Relaxed structures from a DFT study of Ti on Ni's site at the 1/2⟨110⟩ edge dislocation in Ni (Fm-3m)

They can include metastable forms and reference structures, such as a clean host or a free molecule. Learned potentials proposed many of the starting structures, and made any amorphous part.

The defect in the dipole's cell (Ni743Ti, net moment 474.9 μB), relaxed in RPBE with the first 504 atoms held:
744
Lattice="39.1815 0 0 0.065 24.6281 2.177 0 0 8.7077" pbc="T T T"
Ni 5.108 1.244 0.644
Ni 7.734 1.296 0.631
Ni 10.379 1.299 0.629
Ni 13.014 1.258 0.639
Ni 28.683 6.847 0.636
Ni 23.668 6.92 0.636
Ni 26.174 6.865 0.636
Ni 31.193 6.863 0.636
Ni 33.701 6.915 0.635
Ni 21.172 7.009 0.636
Ni 36.202 7.001 0.634
Ni 18.698 7.128 0.649
Ni 38.684 7.111 0.64
Ni 36.464 0.9 0.699
Ni 39.068 1.021 0.682
Ni 2.495 1.144 0.663
Ni 15.633 1.165 0.658
Ni 1.95 7.242 0.672
Ni 16.267 7.271 0.694
Ni 4.35 7.377 0.751
Ni 13.881 7.39 0.792
Ni 6.726 7.414 0.866
Ni 9.112 7.386 0.933
Ni 11.504 7.396 0.901
Ni 17.029 3.124 1.344
Ni 3.725 3.226 1.322
Ni 14.4 3.247 1.309
Ni 6.372 3.305 1.284
Ni 9.052 3.316 1.261
Ni 11.738 3.307 1.273
Ni 32.53 2.794 1.404
Ni 35.106 2.874 1.392
Ni 19.637 2.994 1.37
Ni 37.691 2.981 1.375
Ni 1.107 3.103 1.352
Ni 24.971 8.947 1.364
Ni 27.45 8.913 1.356
Ni 29.931 8.911 1.356
Ni 32.411 8.943 1.363
Ni 22.498 9.021 1.375
Ni 34.887 9.013 1.372
Ni 20.04 9.131 1.393
Ni 37.35 9.117 1.386
Ni 0.614 9.246 1.412
Ni 17.6 9.268 1.424
Ni 3.046 9.382 1.454
Ni 15.171 9.404 1.471
Ni 5.475 9.473 1.51
Ni 12.743 9.474 1.529
Ni 37.196 15.342 1.452
Ni 0.458 15.472 1.48
Ni 2.919 15.581 1.495
Ni 15.308 15.595 1.495
Ni 5.393 15.655 1.505
Ni 7.874 15.692 1.512
Ni 10.355 15.694 1.513
Ni 12.835 15.663 1.506
Ni 7.901 9.487 1.557
Ni 10.321 9.48 1.565
Ni 7.706 5.32 1.839
Ni 10.4 5.315 1.826
Ni 4.979 5.29 1.928
Ni 13.115 5.297 1.888
Ni 18.449 5.08 2.047
Ni 2.304 5.186 2.016
Ni 15.824 5.208 1.991
Ni 26.131 4.813 2.101
Ni 28.675 4.793 2.104
Ni 31.219 4.811 2.102
Ni 23.583 4.872 2.093
Ni 33.765 4.868 2.095
Ni 21.026 4.964 2.076
Ni 36.318 4.956 2.081
Ni 38.884 5.065 2.058
Ni 33.618 11.035 2.101
Ni 36.073 11.129 2.122
Ni 38.519 11.255 2.146
Ni 6.521 23.87 2.143
Ni 9.123 23.899 2.14
Ni 11.729 23.88 2.143
Ni 18.88 11.273 2.152
Ni 1.777 11.389 2.175
Ni 16.441 11.41 2.183
Ni 4.22 11.498 2.208
Ni 13.998 11.509 2.219
Ni 6.668 11.551 2.242
Ni 38.304 17.478 2.225
Ni 1.602 17.592 2.234
Ni 4.101 17.68 2.233
Ni 6.608 17.737 2.232
Ni 11.627 17.743 2.233
Ni 14.134 17.693 2.233
Ni 9.118 17.758 2.233
Ni 35.293 23.446 2.207
Ni 37.903 23.568 2.189
Ni 1.325 23.69 2.171
Ni 16.931 23.709 2.169
Ni 3.924 23.797 2.155
Ni 14.329 23.814 2.152
Ni 9.111 11.559 2.261
Ni 11.552 11.55 2.251
Ni 1.19 1.083 2.85
Ni 16.941 1.103 2.846
Ni 3.801 1.199 2.83
Ni 14.324 1.217 2.825
Ni 6.419 1.277 2.813
Ni 9.055 1.302 2.806
Ni 11.7 1.285 2.81
Ni 29.938 6.85 2.813
Ni 24.92 6.888 2.813
Ni 27.428 6.852 2.813
Ni 32.447 6.885 2.813
Ni 22.418 6.961 2.812
Ni 34.953 6.954 2.812
Ni 19.931 7.065 2.817
Ni 37.446 7.053 2.812
Ni 0.732 7.174 2.829
Ni 17.476 7.196 2.843
Ni 34.812 13.142 2.85
Ni 35.164 0.845 2.885
Ni 37.765 0.959 2.868
Ni 3.156 7.313 2.882
Ni 15.07 7.342 2.914
Ni 37.253 13.266 2.881
Ni 0.512 13.399 2.909
Ni 17.709 13.417 2.911
Ni 2.961 13.516 2.931
Ni 15.26 13.531 2.935
Ni 5.305 19.762 2.947
Ni 7.85 19.805 2.942
Ni 10.393 19.809 2.942
Ni 12.938 19.773 2.947
Ni 5.539 7.412 2.986
Ni 12.693 7.405 3.028
Ni 5.42 13.593 2.951
Ni 7.882 13.627 2.967
Ni 10.342 13.628 2.97
Ni 12.802 13.6 2.956
Ni 36.792 19.465 3.01
Ni 0.195 19.583 2.977
Ni 2.755 19.685 2.958
Ni 15.489 19.701 2.958
Ni 7.917 7.398 3.088
Ni 10.31 7.385 3.107
Ni 7.709 3.316 3.446
Ni 10.396 3.313 3.439
Ni 38.988 3.041 3.541
Ni 18.335 3.058 3.535
Ni 2.413 3.166 3.515
Ni 15.718 3.189 3.505
Ni 5.044 3.275 3.48
Ni 13.074 3.287 3.467
Ni 26.21 8.926 3.536
Ni 28.69 8.908 3.532
Ni 31.171 8.923 3.536
Ni 23.733 8.979 3.546
Ni 33.65 8.973 3.544
Ni 33.817 2.83 3.576
Ni 36.397 2.925 3.561
Ni 21.267 9.072 3.56
Ni 36.121 9.061 3.555
Ni 18.818 9.197 3.583
Ni 38.576 9.179 3.574
Ni 1.832 9.315 3.608
Ni 16.385 9.34 3.623
Ni 35.98 15.273 3.609
Ni 38.416 15.409 3.645
Ni 3.975 21.765 3.647
Ni 6.55 21.832 3.638
Ni 11.697 21.841 3.638
Ni 14.274 21.78 3.647
Ni 9.123 21.859 3.636
Ni 4.26 9.437 3.658
Ni 13.957 9.45 3.677
Ni 6.689 9.487 3.714
Ni 9.111 9.482 3.743
Ni 11.531 9.481 3.729
Ni 1.686 15.53 3.666
Ni 16.54 15.546 3.665
Ni 4.155 15.623 3.677
Ni 14.072 15.634 3.678
Ni 6.633 15.678 3.686
Ni 9.115 15.697 3.69
Ni 11.595 15.683 3.687
Ni 37.983 21.548 3.684
Ni 1.394 21.666 3.663
Ni 9.055 5.318 4.001
Ni 11.751 5.312 4.023
Ni 6.346 5.315 4.052
Ni 14.48 5.262 4.12
Ni 19.742 5.019 4.241
Ni 37.598 5.008 4.248
Ni 0.997 5.125 4.218
Ni 17.145 5.144 4.201
Ni 3.63 5.245 4.156
Ni 24.858 4.838 4.275
Ni 27.404 4.798 4.28
Ni 29.947 4.797 4.28
Ni 32.491 4.835 4.277
Ni 22.306 4.915 4.263
Ni 35.04 4.909 4.266
Ni 32.387 11.005 4.269
Ni 34.847 11.077 4.288
Ni 37.297 11.19 4.31
Ni 0.557 11.322 4.337
Ni 17.661 11.343 4.344
Ni 2.625 23.747 4.339
Ni 5.222 23.839 4.325
Ni 15.63 23.765 4.337
Ni 7.821 23.89 4.318
Ni 10.426 23.895 4.318
Ni 13.029 23.852 4.323
Ni 2.998 11.449 4.368
Ni 5.444 11.532 4.402
Ni 12.774 11.536 4.413
Ni 15.22 11.467 4.377
Ni 7.89 11.559 4.431
Ni 10.331 11.557 4.436
Ni 37.078 17.414 4.389
Ni 0.359 17.538 4.409
Ni 2.849 17.64 4.411
Ni 5.354 17.713 4.409
Ni 12.881 17.723 4.41
Ni 15.385 17.654 4.41
Ni 7.863 17.752 4.409
Ni 10.373 17.755 4.41
Ni 36.598 23.506 4.375
Ni 39.206 23.63 4.357
Ni 39.068 1.021 5.036
Ni 2.495 1.144 5.017
Ni 5.109 1.244 4.998
Ni 15.633 1.165 5.012
Ni 7.734 1.296 4.985
Ni 10.379 1.299 4.983
Ni 13.014 1.258 4.993
Ni 28.683 6.847 4.99
Ni 23.668 6.92 4.989
Ni 26.174 6.865 4.99
Ni 31.193 6.863 4.99
Ni 33.701 6.915 4.989
Ni 21.172 7.009 4.99
Ni 36.202 7.001 4.988
Ni 18.698 7.128 5.003
Ni 38.684 7.111 4.994
Ni 1.95 7.242 5.026
Ni 16.267 7.271 5.048
Ni 36.033 13.2 5.043
Ni 36.464 0.9 5.053
Ni 4.35 7.376 5.105
Ni 13.881 7.39 5.146
Ni 38.473 13.333 5.073
Ni 1.735 13.461 5.097
Ni 16.486 13.479 5.1
Ni 4.189 13.56 5.118
Ni 6.651 13.615 5.137
Ni 9.112 13.63 5.148
Ni 11.572 13.618 5.142
Ni 14.032 13.571 5.123
Ni 1.477 19.636 5.143
Ni 4.031 19.727 5.128
Ni 14.212 19.741 5.128
Ni 6.578 19.788 5.12
Ni 9.122 19.812 5.119
Ni 11.665 19.796 5.121
Ni 6.726 7.414 5.22
Ni 38.089 19.525 5.168
Ni 9.112 7.386 5.287
Ni 11.504 7.395 5.255
Ni 6.372 3.305 5.638
Ni 9.051 3.316 5.615
Ni 11.738 3.307 5.626
Ni 35.106 2.874 5.746
Ni 19.637 2.994 5.724
Ni 37.691 2.981 5.728
Ni 1.107 3.103 5.706
Ni 17.029 3.124 5.698
Ni 3.725 3.226 5.675
Ni 14.4 3.247 5.663
Ni 24.971 8.947 5.717
Ni 27.45 8.913 5.71
Ni 29.931 8.911 5.71
Ni 32.411 8.943 5.716
Ni 22.498 9.021 5.729
Ni 34.887 9.013 5.726
Ni 20.04 9.131 5.746
Ni 37.35 9.117 5.739
Ni 32.53 2.794 5.758
Ni 0.614 9.246 5.765
Ni 17.6 9.268 5.778
Ni 3.046 9.382 5.808
Ni 15.171 9.404 5.825
Ni 37.196 15.342 5.806
Ni 0.458 15.472 5.834
Ni 2.919 15.581 5.849
Ni 15.308 15.595 5.849
Ni 0.1 21.609 5.85
Ni 2.686 21.719 5.832
Ni 15.564 21.736 5.831
Ni 5.263 21.803 5.819
Ni 12.985 21.815 5.818
Ni 7.837 21.851 5.813
Ni 10.41 21.855 5.814
Ni 5.475 9.473 5.864
Ni 7.901 9.487 5.911
Ni 10.321 9.48 5.919
Ni 12.743 9.474 5.883
Ni 5.393 15.655 5.858
Ni 7.874 15.692 5.866
Ni 10.355 15.694 5.867
Ni 12.835 15.663 5.86
Ni 36.681 21.485 5.874
Ni 7.706 5.32 6.193
Ni 10.4 5.315 6.18
Ni 13.115 5.297 6.241
Ni 15.824 5.208 6.345
Ni 4.98 5.29 6.282
Ni 23.583 4.872 6.447
Ni 33.765 4.868 6.449
Ni 21.026 4.964 6.43
Ni 36.318 4.956 6.435
Ni 18.449 5.08 6.401
Ni 38.884 5.065 6.412
Ni 2.304 5.186 6.37
Ni 26.131 4.813 6.455
Ni 28.675 4.793 6.458
Ni 31.219 4.811 6.456
Ni 33.618 11.035 6.455
Ni 36.073 11.129 6.476
Ni 18.88 11.273 6.506
Ni 38.519 11.255 6.5
Ni 1.777 11.389 6.529
Ni 16.441 11.41 6.537
Ni 37.903 23.568 6.542
Ni 1.325 23.69 6.525
Ni 16.931 23.709 6.523
Ni 3.924 23.797 6.508
Ni 14.329 23.814 6.506
Ni 6.521 23.87 6.497
Ni 9.123 23.899 6.494
Ni 11.729 23.88 6.496
Ni 4.22 11.498 6.562
Ni 13.998 11.509 6.572
Ni 6.668 11.551 6.596
Ni 9.111 11.559 6.614
Ni 11.552 11.55 6.605
Ni 38.304 17.478 6.579
Ni 1.602 17.592 6.588
Ni 4.101 17.68 6.587
Ni 6.608 17.737 6.586
Ni 11.627 17.743 6.587
Ni 14.134 17.693 6.587
Ni 9.118 17.758 6.587
Ni 35.293 23.446 6.561
Ni 35.164 0.845 7.239
Ni 37.765 0.959 7.222
Ni 1.19 1.083 7.204
Ni 16.941 1.103 7.2
Ni 3.801 1.199 7.184
Ni 14.324 1.217 7.179
Ni 6.419 1.277 7.167
Ni 9.056 1.302 7.16
Ni 11.699 1.285 7.164
Ni 29.938 6.85 7.167
Ni 24.92 6.888 7.167
Ni 27.428 6.852 7.167
Ni 32.447 6.885 7.167
Ni 22.418 6.961 7.166
Ni 34.953 6.954 7.166
Ni 19.931 7.065 7.171
Ni 37.446 7.053 7.167
Ni 0.732 7.174 7.183
Ni 17.476 7.196 7.197
Ni 3.156 7.313 7.236
Ni 34.812 13.142 7.204
Ni 37.253 13.266 7.235
Ni 15.07 7.342 7.268
Ni 5.539 7.412 7.34
Ni 0.512 13.399 7.263
Ni 17.709 13.417 7.265
Ni 2.961 13.516 7.285
Ni 15.26 13.531 7.289
Ni 5.42 13.593 7.305
Ni 7.882 13.627 7.321
Ni 10.342 13.628 7.324
Ni 12.802 13.6 7.31
Ni 0.195 19.583 7.331
Ni 2.755 19.685 7.312
Ni 15.489 19.701 7.312
Ni 5.305 19.762 7.3
Ni 7.85 19.805 7.296
Ni 10.393 19.809 7.296
Ni 12.938 19.773 7.301
Ni 7.917 7.398 7.442
Ni 12.694 7.405 7.382
Ni 36.792 19.465 7.364
Ni 10.31 7.385 7.461
Ni 5.044 3.275 7.834
Ni 7.709 3.316 7.8
Ni 10.396 3.314 7.793
Ni 13.074 3.287 7.821
Ni 33.817 2.83 7.93
Ni 36.397 2.925 7.915
Ni 38.988 3.041 7.895
Ni 18.335 3.058 7.889
Ni 2.413 3.167 7.869
Ni 15.718 3.19 7.859
Ni 26.21 8.926 7.89
Ni 28.69 8.908 7.886
Ni 31.171 8.923 7.89
Ni 23.733 8.979 7.9
Ni 33.65 8.973 7.898
Ni 21.267 9.072 7.914
Ni 36.121 9.061 7.909
Ni 18.818 9.197 7.937
Ni 38.576 9.179 7.928
Ni 1.832 9.315 7.962
Ni 16.385 9.34 7.977
Ni 4.26 9.437 8.012
Ni 13.957 9.45 8.031
Ni 35.98 15.273 7.963
Ni 38.416 15.409 7.999
Ni 1.686 15.53 8.02
Ni 16.54 15.546 8.019
Ni 4.155 15.623 8.031
Ni 14.072 15.634 8.032
Ni 6.633 15.678 8.04
Ni 9.115 15.697 8.045
Ni 11.595 15.683 8.042
Ni 37.984 21.548 8.038
Ni 1.394 21.666 8.017
Ni 3.975 21.765 8.001
Ni 6.55 21.832 7.992
Ni 11.697 21.841 7.992
Ni 14.274 21.78 8.001
Ni 9.123 21.859 7.99
Ni 6.689 9.487 8.068
Ni 9.111 9.482 8.098
Ni 11.531 9.481 8.083
Ni 6.346 5.315 8.406
Ni 9.054 5.318 8.355
Ni 11.751 5.312 8.377
Ni 3.63 5.245 8.51
Ni 14.48 5.262 8.474
Ni 24.858 4.838 8.629
Ni 27.404 4.798 8.634
Ni 29.947 4.797 8.635
Ni 32.491 4.835 8.631
Ni 22.306 4.915 8.617
Ni 35.04 4.909 8.62
Ni 19.742 5.019 8.595
Ni 37.598 5.008 8.602
Ni 0.997 5.125 8.572
Ni 17.145 5.144 8.556
Ni 32.387 11.005 8.623
Ni 34.847 11.077 8.642
Ni 37.297 11.19 8.664
Ni 0.557 11.322 8.691
Ni 17.661 11.343 8.698
Ni 2.998 11.449 8.722
Ni 15.22 11.467 8.731
Ni 37.078 17.414 8.743
Ni 36.598 23.506 8.729
Ni 39.206 23.63 8.711
Ni 2.625 23.747 8.694
Ni 5.222 23.839 8.679
Ni 15.63 23.765 8.691
Ni 7.821 23.89 8.672
Ni 10.426 23.895 8.672
Ni 13.029 23.852 8.677
Ni 5.444 11.532 8.757
Ni 12.774 11.536 8.767
Ni 7.89 11.559 8.785
Ni 10.331 11.557 8.79
Ni 0.359 17.538 8.763
Ni 2.85 17.64 8.765
Ni 5.354 17.713 8.763
Ni 12.881 17.723 8.764
Ni 15.385 17.654 8.764
Ni 7.863 17.752 8.763
Ni 10.373 17.755 8.764
Ni 36.033 13.2 9.397
Ni 38.473 13.333 9.427
Ni 1.735 13.461 9.452
Ni 16.486 13.479 9.454
Ni 4.189 13.56 9.472
Ni 6.651 13.615 9.491
Ni 9.112 13.63 9.502
Ni 11.572 13.618 9.496
Ni 14.032 13.571 9.477
Ni 38.089 19.525 9.522
Ni 1.477 19.636 9.497
Ni 4.031 19.727 9.482
Ni 14.212 19.741 9.482
Ni 6.578 19.788 9.475
Ni 9.121 19.812 9.473
Ni 11.665 19.796 9.475
Ni 36.681 21.485 10.228
Ni 0.1 21.609 10.204
Ni 2.686 21.719 10.186
Ni 15.564 21.736 10.185
Ni 5.263 21.803 10.173
Ni 12.985 21.815 10.173
Ni 7.837 21.851 10.168
Ni 10.41 21.855 10.168
Ni 26.06 0.73 0.719
Ni 28.664 0.706 0.722
Ni 31.267 0.728 0.722
Ni 23.459 0.805 0.709
Ni 33.866 0.797 0.715
Ni 20.857 0.912 0.695
Ni 18.247 1.04 0.678
Ni 24.807 2.798 1.4
Ni 27.382 2.752 1.406
Ni 29.956 2.752 1.407
Ni 22.227 2.883 1.387
Ni 25.066 15.122 1.355
Ni 32.337 15.126 1.353
Ni 22.639 15.217 1.41
Ni 34.765 15.208 1.409
Ni 20.212 15.358 1.453
Ni 17.769 15.489 1.48
Ni 28.698 17.217 1.939
Ni 26.321 17.175 1.96
Ni 31.09 17.19 1.995
Ni 23.774 11.04 2.105
Ni 26.234 10.986 2.085
Ni 28.696 10.97 2.076
Ni 31.156 10.985 2.084
Ni 21.321 11.14 2.126
Ni 23.95 17.225 2.108
Ni 33.466 17.217 2.107
Ni 35.861 17.345 2.19
Ni 21.553 17.36 2.191
Ni 19.11 17.494 2.224
Ni 16.631 17.607 2.232
Ni 27.402 23.306 2.23
Ni 30.048 23.303 2.231
Ni 24.771 23.356 2.219
Ni 32.68 23.352 2.226
Ni 22.152 23.457 2.201
Ni 19.536 23.585 2.186
Ni 27.48 13.039 2.792
Ni 29.921 13.041 2.79
Ni 25.034 13.067 2.818
Ni 32.366 13.066 2.816
Ni 27.361 0.711 2.897
Ni 29.972 0.716 2.904
Ni 24.759 0.762 2.891
Ni 32.569 0.759 2.897
Ni 22.154 0.86 2.882
Ni 19.55 0.976 2.864
Ni 22.587 13.148 2.852
Ni 20.149 13.281 2.884
Ni 20.609 19.48 3.006
Ni 18.041 19.6 2.976
Ni 34.159 19.348 3.075
Ni 23.247 19.36 3.069
Ti 26.012 19.269 3.194
Ni 28.75 19.285 3.219
Ni 31.461 19.285 3.174
Ni 26.284 15.111 3.505
Ni 28.703 15.115 3.479
Ni 31.123 15.113 3.505
Ni 28.668 2.746 3.584
Ni 23.518 2.836 3.572
Ni 26.095 2.768 3.581
Ni 31.242 2.768 3.583
Ni 20.933 2.936 3.557
Ni 23.853 15.152 3.557
Ni 33.551 15.156 3.558
Ni 21.427 15.286 3.61
Ni 18.992 15.425 3.645
Ni 24.682 21.335 3.742
Ni 32.747 21.323 3.746
Ni 22.054 21.438 3.706
Ni 35.376 21.425 3.711
Ni 19.444 21.566 3.683
Ni 16.854 21.685 3.663
Ni 27.397 21.298 3.778
Ni 30.078 21.287 3.771
Ni 27.515 17.209 4.133
Ni 29.902 17.204 4.129
Ni 25.117 17.157 4.237
Ni 32.279 17.186 4.227
Ni 25.004 11.008 4.271
Ni 27.465 10.975 4.255
Ni 29.925 10.975 4.255
Ni 22.546 11.084 4.292
Ni 20.099 11.205 4.315
Ni 22.751 17.286 4.33
Ni 34.66 17.274 4.331
Ni 20.334 17.428 4.388
Ni 17.874 17.554 4.407
Ni 26.083 23.324 4.401
Ni 28.749 23.32 4.417
Ni 31.371 23.324 4.408
Ni 23.441 23.421 4.394
Ni 33.988 23.395 4.394
Ni 20.84 23.522 4.371
Ni 18.231 23.649 4.355
Ni 18.247 1.04 5.033
Ni 26.258 13.048 4.98
Ni 28.7 13.042 4.964
Ni 31.142 13.049 4.978
Ni 23.81 13.098 5.013
Ni 33.589 13.097 5.01
Ni 21.368 13.212 5.046
Ni 26.06 0.729 5.069
Ni 28.662 0.702 5.076
Ni 31.271 0.731 5.079
Ni 23.46 0.801 5.062
Ni 33.867 0.797 5.069
Ni 20.855 0.913 5.051
Ni 18.93 13.351 5.076
Ni 16.763 19.653 5.143
Ni 21.928 19.418 5.207
Ni 35.484 19.403 5.213
Ni 19.328 19.542 5.167
Ni 24.603 19.299 5.316
Ni 32.805 19.306 5.305
Ni 27.414 19.287 5.415
Ni 30.089 19.283 5.38
Ni 22.228 2.881 5.741
Ni 25.07 15.11 5.72
Ni 27.491 15.116 5.667
Ni 29.911 15.115 5.664
Ni 32.336 15.125 5.707
Ni 24.807 2.797 5.754
Ni 27.382 2.751 5.759
Ni 29.954 2.75 5.761
Ni 22.642 15.216 5.762
Ni 34.765 15.208 5.762
Ni 20.212 15.357 5.807
Ni 17.769 15.489 5.834
Ni 18.148 21.627 5.849
Ni 26.031 21.281 5.919
Ni 31.416 21.297 5.939
Ni 23.366 21.375 5.899
Ni 34.063 21.366 5.905
Ni 20.748 21.502 5.871
Ni 28.744 21.292 5.957
Ni 26.316 17.201 6.33
Ni 28.707 17.216 6.292
Ni 31.091 17.19 6.348
Ni 26.235 10.987 6.439
Ni 28.695 10.973 6.429
Ni 31.156 10.985 6.437
Ni 23.774 11.039 6.459
Ni 21.322 11.141 6.48
Ni 23.94 17.216 6.461
Ni 33.467 17.216 6.46
Ni 35.862 17.345 6.544
Ni 21.55 17.358 6.543
Ni 19.535 23.586 6.54
Ni 19.11 17.494 6.578
Ni 16.632 17.607 6.587
Ni 24.769 23.349 6.565
Ni 27.403 23.299 6.576
Ni 30.057 23.309 6.592
Ni 32.681 23.353 6.579
Ni 22.147 23.459 6.559
Ni 27.479 13.043 7.146
Ni 29.921 13.042 7.144
Ni 24.76 0.761 7.246
Ni 22.16 0.853 7.233
Ni 19.552 0.975 7.218
Ni 25.034 13.065 7.176
Ni 32.366 13.066 7.17
Ni 22.588 13.151 7.207
Ni 20.149 13.281 7.238
Ni 27.361 0.71 7.252
Ni 29.965 0.709 7.254
Ni 32.568 0.759 7.252
Ni 18.045 19.6 7.33
Ni 34.155 19.347 7.429
Ni 23.233 19.353 7.425
Ni 20.624 19.481 7.362
Ni 26.011 19.287 7.533
Ni 31.439 19.287 7.533
Ni 28.772 19.285 7.577
Ni 28.704 15.116 7.835
Ni 28.669 2.745 7.937
Ni 23.518 2.835 7.925
Ni 26.095 2.769 7.934
Ni 31.241 2.767 7.937
Ni 20.934 2.935 7.91
Ni 26.284 15.117 7.862
Ni 31.124 15.114 7.858
Ni 23.854 15.159 7.916
Ni 33.551 15.156 7.912
Ni 21.428 15.286 7.964
Ni 18.993 15.426 7.999
Ni 19.446 21.566 8.037
Ni 16.854 21.684 8.016
Ni 24.697 21.318 8.083
Ni 27.379 21.279 8.115
Ni 30.08 21.292 8.134
Ni 32.744 21.322 8.099
Ni 22.056 21.437 8.064
Ni 35.375 21.423 8.065
Ni 27.513 17.209 8.468
Ni 29.902 17.204 8.488
Ni 25.004 11.007 8.626
Ni 27.465 10.975 8.609
Ni 29.926 10.975 8.608
Ni 22.546 11.085 8.646
Ni 25.131 17.191 8.565
Ni 32.279 17.188 8.58
Ni 20.1 11.205 8.669
Ni 22.755 17.284 8.689
Ni 34.659 17.275 8.686
Ni 20.337 17.429 8.743
Ni 26.084 23.332 8.74
Ni 23.463 23.398 8.741
Ni 33.988 23.395 8.748
Ni 20.842 23.521 8.726
Ni 18.232 23.649 8.709
Ni 17.875 17.553 8.761
Ni 28.722 23.296 8.762
Ni 31.371 23.324 8.764
Ni 26.257 13.048 9.333
Ni 28.702 13.036 9.317
Ni 31.143 13.049 9.332
Ni 23.809 13.099 9.368
Ni 33.59 13.097 9.364
Ni 21.368 13.212 9.399
Ni 18.93 13.351 9.429
Ni 19.329 19.542 9.519
Ni 16.763 19.653 9.496
Ni 24.618 19.31 9.638
Ni 21.934 19.417 9.569
Ni 35.484 19.403 9.566
Ni 27.38 19.279 9.722
Ni 30.088 19.282 9.745
Ni 32.806 19.307 9.656
Ni 27.501 15.097 10.017
Ni 29.914 15.116 10.018
Ni 20.749 21.501 10.226
Ni 18.148 21.627 10.203
Ni 26.035 21.302 10.276
Ni 28.717 21.278 10.309
Ni 31.416 21.296 10.295
Ni 23.382 21.369 10.254
Ni 34.064 21.367 10.258
